Relaxed point defects in La2SnO5 (Pnma)

Each is one defect in a periodic cell, named by the atoms that it adds and removes. Nearby atoms may have rearranged, and its site needn't be the most stable one. Unless it was free, the lattice is the bulk crystal's, which may come from another functional.

Sn in place of one O atom (La24O59Sn13, charge -2), loosely relaxed in r2SCAN:
96
Lattice="-11.1847 0 0 0 0 -11.7977 0 -11.9185 0" pbc="T T T"
O -8.586 -10.925 -11.178
O -8.613 -6.992 -11.19
O -8.615 -2.939 -11.19
La -7.065 -4.966 -11.048
La -6.964 -8.923 -10.865
La -6.964 -1.01 -10.865
O -5.562 -10.926 -10.691
O -5.609 -6.799 -10.679
O -5.609 -3.133 -10.678
Sn -2.026 -8.92 -10.471
O -2.627 -6.94 -10.516
Sn -1.951 -4.966 -10.466
O -2.627 -2.993 -10.516
Sn -2.027 -1.013 -10.47
O -2.496 -10.925 -10.408
O -0.135 -8.847 -9.974
O -0.135 -1.086 -9.973
O -0.079 -4.967 -9.895
La -10.179 -10.926 -9.287
La -9.948 -6.976 -9.132
La -9.949 -2.958 -9.132
O -8.552 -4.967 -9.021
O -8.685 -9.143 -8.802
O -8.686 -0.789 -8.802
O -2.934 -8.922 -8.669
O -2.865 -4.967 -8.678
O -2.935 -1.009 -8.669
La -4.341 -10.925 -8.612
O -5.838 -8.787 -8.624
La -4.356 -6.924 -8.609
La -4.356 -3.008 -8.608
O -5.841 -1.146 -8.622
O -5.661 -4.967 -7.853
Sn -7.409 -8.897 -7.257
O -8.053 -6.952 -7.272
Sn -7.528 -4.966 -7.281
O -8.055 -2.981 -7.273
Sn -7.411 -1.035 -7.256
O -11.086 -10.925 -7.082
O -0.037 -6.911 -7.104
O -0.037 -3.023 -7.104
La -1.484 -4.967 -6.651
La -1.474 -8.952 -6.635
La -1.475 -0.982 -6.635
O -2.756 -10.926 -6.493
O -3.069 -6.953 -6.47
O -3.069 -2.981 -6.469
Sn -6.283 -10.926 -5.73
O -8.543 -8.922 -5.459
O -8.545 -1.012 -5.458
O -8.17 -4.966 -5.385
La -9.736 -6.967 -5.143
La -9.737 -2.965 -5.142
La -9.839 -10.925 -4.966
O -0.061 -8.887 -4.672
O -0.002 -4.968 -4.699
O -0.061 -1.043 -4.673
Sn -3.722 -10.925 -4.575
O -3.006 -8.918 -4.58
O -3.006 -4.966 -4.586
O -3.006 -1.015 -4.58
Sn -3.619 -6.956 -4.54
Sn -3.619 -2.977 -4.54
O -5.488 -6.965 -3.945
O -5.488 -2.966 -3.944
La -6.833 -4.966 -3.289
La -6.832 -8.979 -3.178
La -6.832 -0.954 -3.179
O -8.267 -10.925 -3.06
O -8.251 -6.947 -3.116
O -8.251 -2.985 -3.116
O -5.235 -10.925 -3.007
O -2.514 -10.926 -2.895
O -2.644 -6.933 -2.768
O -2.645 -2.999 -2.767
La -1.246 -8.937 -2.627
La -1.197 -4.966 -2.622
La -1.246 -0.994 -2.627
O -11.024 -10.926 -1.979
O -11.059 -6.938 -1.881
O -11.06 -2.992 -1.881
Sn -9.189 -10.925 -1.278
O -8.586 -8.941 -1.293
Sn -9.184 -6.968 -1.321
O -8.577 -4.965 -1.278
O -5.555 -4.966 -1.273
Sn -9.185 -2.964 -1.321
O -8.587 -0.99 -1.294
O -5.627 -8.806 -1.087
O -5.627 -1.127 -1.088
La -4.207 -10.926 -0.923
La -4.164 -6.924 -0.808
La -4.163 -3.01 -0.808
O -2.631 -8.965 -0.572
O -2.548 -4.967 -0.57
O -2.631 -0.97 -0.572

Sn in place of one O atom (La24O59Sn13, charge -4), loosely relaxed in r2SCAN:
96
Lattice="-11.1847 0 0 0 0 -11.7977 0 -11.9185 0" pbc="T T T"
Sn -10.66 -0.952 -11.633
O -8.661 -6.89 -11.224
O -8.354 -3.073 -11.173
La -7.015 -8.867 -11.102
La -7.067 -1.087 -11.094
La -7.061 -4.931 -11.014
O -5.771 -10.885 -10.616
O -5.632 -7.024 -10.605
O -5.608 -2.947 -10.589
O -2.771 -10.888 -10.466
O -2.646 -6.961 -10.452
O -2.753 -3.051 -10.451
Sn -2.034 -8.966 -10.412
Sn -2.024 -4.964 -10.408
Sn -1.921 -1.03 -10.434
O -0.183 -8.982 -9.768
O -0.18 -4.965 -9.748
La -9.988 -6.966 -9.205
O -8.511 -8.997 -9.108
La -9.953 -2.897 -9.118
La -10.055 -10.997 -8.956
O -8.597 -4.984 -9.029
O -8.412 -0.91 -9.019
O -3.068 -0.993 -8.732
O -2.997 -8.93 -8.634
O -3.005 -4.996 -8.633
O -0.175 -0.972 -8.638
La -4.419 -10.945 -8.543
La -4.415 -6.966 -8.507
La -4.396 -2.961 -8.517
O -5.771 -4.986 -7.894
O -5.736 -8.943 -7.798
O -5.683 -0.973 -7.668
Sn -7.622 -8.96 -7.281
O -8.23 -6.972 -7.277
Sn -7.632 -4.947 -7.284
O -8.179 -2.956 -7.265
O -8.235 -10.918 -7.154
O -0.069 -6.966 -7.169
Sn -7.584 -0.978 -7.19
O -0.018 -10.712 -6.926
O -0.004 -3.169 -6.949
La -1.467 -8.9 -6.671
La -1.428 -4.985 -6.711
La -1.392 -0.994 -6.744
O -3.029 -10.923 -6.464
O -3.088 -6.948 -6.461
O -3.005 -2.968 -6.459
O -8.143 -4.945 -5.369
O -8.125 -8.912 -5.343
O -8.199 -1.004 -5.294
La -9.7 -6.946 -5.18
La -9.793 -3 -4.981
La -9.767 -10.874 -4.924
O -11.165 -5.147 -4.763
O -11.168 -0.956 -4.791
O -11.163 -8.761 -4.737
O -2.951 -8.922 -4.579
O -2.944 -4.964 -4.591
Sn -3.557 -10.92 -4.537
Sn -3.584 -6.939 -4.534
Sn -3.555 -2.97 -4.539
O -3.016 -0.985 -4.531
O -5.458 -6.912 -3.993
O -5.428 -3.006 -3.984
O -5.409 -10.872 -3.927
La -6.781 -8.902 -3.275
La -6.805 -4.917 -3.263
La -6.785 -0.985 -3.252
O -8.25 -6.86 -3.229
O -8.096 -10.879 -3.113
O -8.154 -2.993 -3.1
O -2.588 -10.891 -2.763
O -2.653 -6.946 -2.757
O -10.91 -3.081 -2.774
O -2.612 -2.995 -2.759
La -1.149 -8.92 -2.659
La -1.171 -4.966 -2.693
La -1.164 -0.969 -2.683
O -10.799 -10.76 -2.635
O -11.031 -6.936 -1.905
O -8.345 -8.732 -1.363
Sn -9.14 -6.874 -1.395
Sn -9.332 -2.932 -1.359
O -8.287 -1.049 -1.367
Sn -9.166 -10.896 -1.303
O -8.565 -4.922 -1.327
O -5.441 -8.89 -1.207
O -5.512 -5.019 -1.18
O -5.501 -1.008 -1.21
La -4.113 -10.975 -0.779
La -4.076 -6.951 -0.772
La -4.094 -2.944 -0.768
O -2.454 -8.93 -0.563
O -2.456 -4.986 -0.564
O -2.785 -1.004 -0.623

Sn in place of one O atom (La24O59Sn13, charge +3, atomic moments summing to 0.7 μB), loosely relaxed in r2SCAN:
96
Lattice="-11.1847 0 0 0 0 -11.7977 0 -11.9185 0" pbc="T T T"
O -8.678 -10.955 -11.25
O -8.668 -6.92 -11.235
O -8.701 -2.962 -11.215
La -7.083 -4.953 -11.024
La -7.041 -0.986 -10.962
La -7.03 -8.915 -10.938
O -5.682 -6.885 -10.663
O -5.636 -10.944 -10.628
O -5.688 -2.994 -10.634
O -2.626 -10.921 -10.45
O -2.723 -6.93 -10.47
O -2.704 -2.997 -10.462
Sn -2.107 -8.893 -10.421
Sn -2.066 -4.97 -10.428
Sn -2.082 -1.025 -10.419
O -0.199 -4.948 -9.854
O -0.267 -8.871 -9.787
O -0.226 -1.05 -9.812
La -10.23 -10.901 -9.339
O -8.773 -8.988 -9.171
La -10.088 -6.919 -9.217
La -10.095 -3.013 -9.193
O -8.624 -4.966 -8.998
O -8.713 -0.833 -8.928
La -4.388 -10.911 -8.583
O -3.028 -8.93 -8.634
O -2.98 -4.975 -8.633
O -3.003 -0.993 -8.636
La -4.452 -6.93 -8.545
La -4.392 -3.019 -8.546
O -5.928 -8.833 -8.34
O -5.835 -1.082 -8.209
O -5.806 -4.963 -7.865
Sn -7.715 -8.906 -7.479
Sn -7.581 -1.263 -7.405
Sn -7.655 -5.043 -7.253
O -8.323 -7.018 -7.174
O -11.105 -10.92 -7.053
O -0.106 -6.93 -7.067
O -8.326 -3.043 -7.102
O -0.1 -3.019 -7.061
La -1.454 -8.914 -6.713
La -1.54 -4.982 -6.671
La -1.441 -1.013 -6.707
O -2.944 -10.925 -6.449
O -3.104 -6.983 -6.435
O -3.074 -2.957 -6.442
Sn -6.305 -10.849 -5.849
O -7.766 -0.484 -5.575
O -7.664 -9.308 -5.372
O -8.191 -5.014 -5.34
La -9.795 -6.901 -5.09
La -9.845 -3.099 -5.049
La -9.898 -10.918 -4.887
O -11.069 -8.919 -4.711
O -11.13 -4.998 -4.697
O -11.055 -1.025 -4.715
O -2.947 -4.967 -4.551
Sn -3.393 -10.927 -4.505
O -2.878 -8.941 -4.541
Sn -3.559 -6.957 -4.496
Sn -3.555 -2.977 -4.509
O -2.867 -0.993 -4.547
O -5.361 -10.921 -3.985
O -5.42 -2.949 -3.903
O -5.395 -6.957 -3.806
La -6.771 -4.961 -3.293
O -8.224 -6.967 -3.161
O -8.22 -2.946 -3.189
O -8.07 -10.941 -3.12
La -6.761 -8.844 -3.072
La -6.755 -1.076 -3.1
O -2.583 -10.929 -2.691
O -2.593 -6.955 -2.733
O -2.609 -2.977 -2.733
La -1.18 -8.904 -2.569
La -1.215 -4.973 -2.572
La -1.178 -1.029 -2.578
O -10.882 -10.93 -2.249
O -10.993 -2.994 -2.058
O -11.013 -6.944 -1.999
Sn -9.108 -10.928 -1.386
Sn -9.166 -6.933 -1.362
O -8.52 -4.949 -1.365
Sn -9.162 -2.986 -1.368
O -8.532 -8.926 -1.3
O -8.512 -1.015 -1.315
O -5.553 -4.939 -1.21
O -5.514 -8.953 -1.111
O -5.541 -0.984 -1.143
La -4.16 -6.917 -0.794
La -4.148 -3 -0.776
La -4.101 -10.923 -0.734
O -2.558 -8.932 -0.554
O -2.577 -4.962 -0.553
O -2.546 -0.999 -0.549

Sn in place of one O atom (La24O59Sn13, charge +1, atomic moments summing to 0.6 μB), loosely relaxed in r2SCAN:
96
Lattice="-11.1847 0 0 0 0 -11.7977 0 -11.9185 0" pbc="T T T"
Sn -10.487 -0.956 -11.632
O -9.36 -2.771 -11.32
O -8.616 -6.893 -11.235
La -6.965 -8.828 -11.052
La -6.964 -5.029 -10.965
La -6.981 -0.985 -11.047
O -5.775 -10.919 -10.632
O -5.642 -6.941 -10.604
O -5.795 -2.944 -10.634
O -2.748 -10.928 -10.426
Sn -2.055 -8.952 -10.381
O -2.664 -6.955 -10.425
Sn -2.069 -4.957 -10.368
O -2.792 -2.989 -10.427
Sn -2.212 -1.007 -10.376
O -0.197 -8.982 -9.76
O -0.337 -1.081 -9.667
O -0.255 -4.974 -9.624
La -10.026 -6.971 -9.214
O -8.572 -9.013 -9.133
O -8.595 -4.949 -9.095
O -8.652 -0.956 -9.081
La -10.074 -10.88 -8.971
La -10.049 -3.063 -8.99
O -3.01 -8.948 -8.613
O -3.055 -4.959 -8.616
O -3.081 -0.992 -8.584
La -4.47 -10.909 -8.475
La -4.403 -6.963 -8.47
La -4.478 -2.98 -8.464
O -5.817 -4.981 -7.999
O -5.797 -8.93 -7.919
O -5.845 -0.978 -7.926
Sn -7.653 -8.944 -7.307
O -8.286 -6.97 -7.333
Sn -7.646 -4.977 -7.315
Sn -7.692 -0.98 -7.28
O -8.311 -10.909 -7.203
O -8.273 -2.98 -7.239
O -0.071 -6.979 -7.121
O -0.108 -10.928 -7.041
O -0.119 -2.982 -7.001
La -1.463 -8.925 -6.652
La -1.462 -4.995 -6.694
La -1.504 -0.995 -6.639
O -3.1 -10.916 -6.423
O -3.042 -6.957 -6.435
O -3.1 -2.984 -6.433
O -8.083 -8.908 -5.358
O -8.088 -4.989 -5.393
O -8.15 -0.985 -5.34
La -9.689 -6.945 -5.153
La -9.749 -2.993 -5.042
La -9.723 -10.911 -4.948
O -11.115 -5.033 -4.773
O -11.094 -8.885 -4.732
O -11.135 -0.977 -4.739
Sn -3.504 -10.91 -4.473
O -2.865 -8.934 -4.535
Sn -3.497 -6.959 -4.496
O -2.895 -4.969 -4.543
Sn -3.496 -2.978 -4.484
O -2.906 -0.985 -4.54
O -5.364 -6.95 -3.938
O -5.322 -10.893 -3.764
O -5.322 -2.963 -3.803
La -6.713 -8.89 -3.301
La -6.661 -4.965 -3.336
O -8.069 -3.041 -3.276
La -6.722 -0.978 -3.291
O -8.172 -6.831 -3.196
O -8.061 -10.896 -3.15
O -2.509 -10.913 -2.718
O -2.556 -6.957 -2.721
O -2.533 -2.97 -2.718
La -1.079 -8.931 -2.607
La -1.136 -4.976 -2.65
La -1.116 -0.973 -2.646
O -10.833 -3.057 -2.468
O -10.751 -10.845 -2.362
O -10.944 -6.899 -1.951
Sn -9.095 -3.05 -1.551
O -8.336 -8.748 -1.368
Sn -9.072 -6.855 -1.394
Sn -8.988 -10.765 -1.333
O -8.341 -1.172 -1.347
O -5.431 -8.885 -1.163
O -5.448 -4.993 -1.158
O -8.364 -4.893 -1.237
O -5.472 -0.981 -1.16
La -4.118 -10.907 -0.834
La -4.032 -6.943 -0.783
La -4.119 -2.978 -0.835
O -2.455 -8.958 -0.528
O -2.452 -4.941 -0.522
O -2.601 -0.989 -0.529

Sn in place of one O atom (La24O59Sn13, charge +5, atomic moments summing to 0.8 μB), loosely relaxed in r2SCAN:
96
Lattice="-11.1847 0 0 0 0 -11.7977 0 -11.9185 0" pbc="T T T"
O -8.737 -10.924 -11.299
O -8.715 -6.956 -11.247
O -8.714 -2.974 -11.247
La -7.108 -8.96 -11.078
La -7.107 -0.97 -11.077
La -7.105 -4.966 -10.997
O -5.653 -10.924 -10.596
O -2.527 -10.926 -10.47
O -5.744 -7.021 -10.529
O -2.705 -6.926 -10.453
O -2.705 -3.007 -10.453
O -5.743 -2.911 -10.53
Sn -2.036 -8.877 -10.441
Sn -2.067 -4.966 -10.425
Sn -2.036 -1.055 -10.441
O -0.181 -8.863 -9.832
O -0.207 -4.966 -9.812
O -0.18 -1.069 -9.835
La -10.226 -10.925 -9.345
La -10.094 -6.902 -9.2
La -10.093 -3.03 -9.2
O -8.582 -9.127 -8.976
O -8.603 -4.967 -8.984
O -8.582 -0.805 -8.976
La -4.239 -10.926 -8.657
O -2.977 -8.918 -8.667
O -2.976 -1.014 -8.667
O -3.025 -4.967 -8.643
La -4.384 -6.923 -8.503
La -4.384 -3.009 -8.503
O -5.803 -4.966 -7.817
O -5.68 -9.052 -7.583
O -5.68 -0.886 -7.595
Sn -7.571 -8.617 -7.408
Sn -7.57 -1.316 -7.409
Sn -7.654 -4.967 -7.211
O -11.107 -10.925 -7.078
O -8.392 -6.898 -7.105
O -0.1 -6.932 -7.074
O -8.392 -3.036 -7.107
O -0.1 -3.002 -7.074
La -1.439 -8.901 -6.705
La -1.534 -4.967 -6.678
La -1.438 -1.031 -6.704
O -3.033 -10.926 -6.485
O -3.058 -6.975 -6.442
O -3.057 -2.958 -6.442
Sn -6.263 -10.925 -6.021
O -7.791 -9.512 -5.646
O -7.79 -0.423 -5.646
O -8.217 -4.967 -5.306
La -9.89 -6.846 -4.998
La -9.887 -3.087 -4.999
La -9.931 -10.926 -4.896
O -11.088 -8.909 -4.724
O -0.014 -4.966 -4.7
O -11.087 -1.025 -4.723
O -2.853 -8.941 -4.553
O -2.967 -4.966 -4.554
O -2.853 -0.991 -4.553
Sn -3.361 -10.925 -4.524
Sn -3.571 -6.957 -4.515
Sn -3.571 -2.976 -4.515
O -5.371 -10.925 -4.212
O -5.44 -6.98 -3.928
O -5.44 -2.952 -3.927
La -6.762 -4.967 -3.295
O -8.071 -10.926 -3.166
La -6.76 -8.859 -3.154
O -8.2 -6.987 -3.19
O -8.2 -2.946 -3.189
La -6.761 -1.075 -3.153
O -2.642 -10.925 -2.68
O -2.662 -6.961 -2.717
O -2.661 -2.971 -2.718
La -1.206 -8.895 -2.583
La -1.273 -4.966 -2.574
La -1.206 -1.037 -2.583
O -10.916 -10.925 -2.307
O -10.986 -6.93 -2.15
O -10.986 -3.002 -2.15
Sn -9.147 -10.925 -1.448
O -8.545 -8.927 -1.36
Sn -9.175 -6.931 -1.398
O -8.521 -4.966 -1.37
Sn -9.175 -3 -1.397
O -8.545 -1.005 -1.359
O -5.554 -8.966 -1.183
O -5.554 -0.965 -1.182
O -5.564 -4.966 -1.138
La -4.165 -6.935 -0.76
La -4.166 -2.997 -0.761
La -4.089 -10.926 -0.721
O -2.57 -8.92 -0.547
O -2.601 -4.967 -0.542
O -2.569 -1.014 -0.548

Sn in place of one O atom (La24O59Sn13, charge -1, atomic moments summing to 0.6 μB), relaxed in r2SCAN:
96
Lattice="-11.1847 0 0 0 0 -11.7977 0 -11.9185 0" pbc="T T T"
O -8.605 -10.925 -11.204
O -8.616 -6.996 -11.194
O -8.617 -2.936 -11.194
La -7.065 -4.966 -11.04
La -6.977 -8.923 -10.87
La -6.977 -1.01 -10.87
O -5.57 -10.926 -10.709
O -5.619 -6.818 -10.675
O -5.618 -3.114 -10.675
Sn -2.029 -8.913 -10.47
O -2.639 -6.939 -10.504
Sn -1.965 -4.966 -10.452
O -2.64 -2.994 -10.504
Sn -2.03 -1.02 -10.47
O -2.504 -10.926 -10.442
O -0.139 -8.852 -9.98
O -0.139 -1.081 -9.98
O -0.096 -4.967 -9.871
La -10.196 -10.926 -9.289
La -9.967 -6.973 -9.14
La -9.968 -2.961 -9.14
O -8.564 -4.967 -9.013
O -8.704 -9.146 -8.807
O -8.704 -0.786 -8.806
La -4.33 -10.925 -8.679
O -2.938 -8.932 -8.669
O -2.887 -4.966 -8.666
O -2.937 -1 -8.668
O -5.867 -8.796 -8.586
La -4.372 -6.927 -8.599
La -4.372 -3.005 -8.599
O -5.868 -1.137 -8.586
O -5.684 -4.967 -7.859
Sn -7.455 -8.895 -7.251
Sn -7.547 -4.966 -7.273
Sn -7.454 -1.037 -7.251
O -8.088 -6.957 -7.244
O -8.088 -2.976 -7.246
O -11.148 -10.925 -7.064
O -0.046 -6.925 -7.099
O -0.046 -3.007 -7.098
La -1.482 -4.967 -6.652
La -1.496 -8.945 -6.632
La -1.496 -0.987 -6.632
O -3.072 -6.966 -6.457
O -3.071 -2.968 -6.456
O -2.836 -10.926 -6.419
Sn -6.126 -10.925 -5.936
O -8.504 -8.999 -5.428
O -8.178 -4.966 -5.377
O -8.501 -0.933 -5.426
La -9.736 -6.975 -5.144
La -9.735 -2.955 -5.146
La -9.914 -10.925 -4.902
O -0.075 -8.865 -4.675
O -11.164 -4.966 -4.703
O -0.075 -1.066 -4.674
O -2.994 -4.966 -4.585
Sn -3.668 -10.926 -4.502
O -3.04 -8.93 -4.543
Sn -3.615 -6.95 -4.53
Sn -3.615 -2.983 -4.529
O -3.04 -1.003 -4.544
O -5.484 -6.953 -3.937
O -5.484 -2.979 -3.937
La -6.831 -4.967 -3.288
La -6.799 -8.939 -3.175
La -6.8 -0.994 -3.176
O -8.164 -10.925 -3.109
O -5.203 -10.926 -3.102
O -8.246 -6.955 -3.126
O -8.246 -2.979 -3.126
O -2.474 -10.926 -2.838
O -2.635 -6.929 -2.763
O -2.636 -3.003 -2.763
La -1.23 -8.918 -2.604
La -1.187 -4.966 -2.617
La -1.23 -1.014 -2.604
O -10.936 -10.925 -2.123
O -11.051 -6.939 -1.879
O -11.051 -2.992 -1.877
Sn -9.134 -10.925 -1.33
O -8.56 -8.939 -1.316
Sn -9.175 -6.965 -1.327
O -8.563 -4.966 -1.287
O -5.554 -4.967 -1.261
Sn -9.175 -2.966 -1.326
O -8.56 -0.993 -1.316
O -5.619 -8.825 -1.105
O -5.619 -1.109 -1.105
La -4.195 -10.926 -0.919
La -4.16 -6.919 -0.799
La -4.16 -3.014 -0.799
O -2.632 -8.957 -0.572
O -2.547 -4.967 -0.562
O -2.632 -0.978 -0.571

Sn in place of one O atom (La24O59Sn13, charge -3, atomic moments summing to 0.6 μB), loosely relaxed in r2SCAN:
96
Lattice="-11.1847 0 0 0 0 -11.7977 0 -11.9185 0" pbc="T T T"
Sn -10.698 -0.981 -11.591
O -8.66 -6.882 -11.228
O -8.412 -3.044 -11.188
La -6.996 -8.842 -11.082
La -7.047 -1.077 -11.091
La -7.071 -4.921 -11.023
O -5.779 -10.884 -10.628
O -5.634 -6.991 -10.606
O -5.632 -2.94 -10.599
O -2.793 -10.885 -10.476
O -2.646 -6.957 -10.452
O -2.763 -3.041 -10.46
Sn -2.042 -8.961 -10.409
Sn -2.025 -4.958 -10.408
Sn -1.977 -1.015 -10.449
O -0.192 -8.983 -9.758
O -0.182 -4.96 -9.742
La -9.992 -6.967 -9.201
O -8.522 -8.992 -9.106
La -9.954 -2.94 -9.069
O -8.587 -4.985 -9.027
O -8.442 -0.909 -9.046
La -10.066 -10.968 -8.944
O -3.077 -0.989 -8.73
O -0.185 -0.994 -8.727
O -2.996 -8.933 -8.629
O -3.004 -4.987 -8.635
La -4.429 -10.938 -8.541
La -4.41 -6.96 -8.505
La -4.403 -2.962 -8.516
O -5.763 -4.981 -7.881
O -5.747 -8.938 -7.83
O -5.709 -0.973 -7.708
Sn -7.624 -8.957 -7.282
O -8.234 -6.97 -7.272
Sn -7.623 -4.955 -7.276
O -8.189 -2.959 -7.263
O -8.248 -10.917 -7.157
O -0.065 -6.978 -7.152
Sn -7.604 -0.977 -7.211
O -11.183 -3.16 -6.953
O -0.022 -10.745 -6.933
La -1.385 -1.002 -6.77
La -1.468 -8.911 -6.665
La -1.432 -4.994 -6.707
O -3.03 -10.934 -6.467
O -3.074 -6.954 -6.46
O -3.002 -2.968 -6.465
O -8.146 -4.945 -5.366
O -8.12 -8.915 -5.343
O -8.201 -1.003 -5.306
La -9.698 -6.954 -5.166
La -9.786 -3.005 -4.976
La -9.757 -10.889 -4.917
O -11.16 -5.138 -4.76
O -11.171 -0.96 -4.789
O -11.142 -8.815 -4.713
O -2.943 -8.928 -4.577
O -2.937 -4.968 -4.591
Sn -3.545 -10.926 -4.539
Sn -3.572 -6.944 -4.533
Sn -3.549 -2.975 -4.545
O -2.982 -0.992 -4.529
O -5.445 -6.905 -3.993
O -5.418 -2.993 -3.98
O -5.391 -10.879 -3.908
La -6.76 -8.889 -3.284
La -6.791 -4.915 -3.271
La -6.784 -0.979 -3.26
O -8.235 -6.856 -3.222
O -8.089 -10.859 -3.117
O -8.141 -2.986 -3.104
O -2.57 -10.901 -2.767
O -2.636 -6.957 -2.757
O -2.605 -3.003 -2.762
La -1.167 -4.979 -2.691
O -10.895 -3.076 -2.734
La -1.184 -0.994 -2.705
La -1.144 -8.935 -2.642
O -10.791 -10.845 -2.503
O -11.022 -6.948 -1.92
O -8.335 -8.727 -1.363
Sn -9.136 -6.868 -1.398
Sn -9.308 -2.928 -1.373
O -8.329 -1.029 -1.377
Sn -9.095 -10.846 -1.288
O -8.575 -4.91 -1.328
O -5.438 -8.878 -1.202
O -5.517 -5.005 -1.18
O -5.515 -1.007 -1.207
La -4.127 -10.959 -0.799
La -4.072 -6.942 -0.775
La -4.101 -2.948 -0.782
O -2.454 -8.932 -0.562
O -2.456 -4.98 -0.564
O -2.779 -0.993 -0.645

Sn in place of one La atom (La23O60Sn13, charge +1), loosely relaxed in r2SCAN:
96
Lattice="-11.1847 0 0 0 0 -11.7977 0 -11.9185 0" pbc="T T T"
O -8.628 -6.998 -11.199
O -8.627 -2.934 -11.198
O -8.93 -10.925 -11.095
La -7.036 -4.967 -10.994
La -7.035 -8.947 -10.935
La -7.036 -0.987 -10.932
O -5.735 -10.926 -10.624
O -5.639 -6.956 -10.633
O -5.636 -2.977 -10.633
O -2.812 -10.927 -10.478
Sn -2.026 -9.016 -10.428
O -2.552 -6.995 -10.439
Sn -2.008 -4.967 -10.414
O -2.553 -2.938 -10.44
Sn -2.025 -0.918 -10.427
O -0.131 -9.236 -9.879
O -0.131 -0.697 -9.877
O -0.158 -4.966 -9.781
Sn -10.094 -10.926 -9.278
La -10.045 -7.004 -9.191
La -10.043 -2.93 -9.189
O -8.677 -4.968 -9.088
O -8.821 -9.259 -8.902
O -8.824 -0.675 -8.901
O -2.994 -4.966 -8.663
O -2.968 -8.97 -8.64
O -2.968 -0.964 -8.64
La -4.464 -10.925 -8.516
La -4.392 -6.957 -8.544
La -4.393 -2.978 -8.543
O -5.876 -8.888 -8.154
O -5.878 -1.046 -8.157
O -5.806 -4.968 -8.005
O -11.011 -10.926 -7.403
O -8.269 -6.991 -7.385
Sn -7.656 -4.967 -7.363
O -8.267 -2.944 -7.385
Sn -7.638 -8.972 -7.273
Sn -7.639 -0.962 -7.274
O -0.086 -6.965 -7.113
O -0.085 -2.969 -7.113
O -7.775 -10.927 -6.822
La -1.441 -8.942 -6.693
La -1.476 -4.966 -6.676
La -1.442 -0.995 -6.694
O -3.035 -6.975 -6.451
O -3.036 -2.959 -6.45
O -3.016 -10.927 -6.449
O -8.143 -4.968 -5.431
O -8.135 -8.812 -5.332
O -8.135 -1.123 -5.332
La -9.622 -10.924 -5.124
La -9.718 -6.962 -5.139
La -9.718 -2.976 -5.14
O -11.097 -8.996 -4.775
O -11.096 -0.94 -4.775
O -11.118 -4.97 -4.722
O -2.909 -8.941 -4.57
O -2.926 -4.966 -4.575
O -2.909 -0.992 -4.569
Sn -3.539 -10.926 -4.512
Sn -3.54 -6.956 -4.512
Sn -3.542 -2.977 -4.512
O -5.395 -6.96 -3.875
O -5.395 -2.972 -3.873
O -5.377 -10.927 -3.823
La -6.779 -8.941 -3.252
La -6.759 -4.966 -3.268
La -6.779 -0.994 -3.252
O -8.226 -10.927 -3.128
O -8.194 -6.947 -3.119
O -8.195 -2.986 -3.12
O -2.586 -10.926 -2.742
O -2.577 -6.948 -2.743
O -2.576 -2.985 -2.744
La -1.164 -8.947 -2.626
La -1.158 -4.968 -2.608
La -1.162 -0.986 -2.625
O -11.016 -10.926 -2.009
O -10.992 -6.97 -1.958
O -10.991 -2.966 -1.959
Sn -9.191 -10.926 -1.313
O -8.496 -8.975 -1.272
Sn -9.135 -6.966 -1.342
O -8.52 -4.967 -1.268
Sn -9.134 -2.967 -1.341
O -8.496 -0.958 -1.272
O -5.528 -4.969 -1.186
O -5.552 -8.926 -1.129
O -5.55 -1.003 -1.127
La -4.171 -10.922 -0.828
La -4.112 -6.96 -0.779
La -4.115 -2.976 -0.782
O -2.537 -8.959 -0.559
O -2.54 -0.976 -0.558
O -2.557 -4.967 -0.527
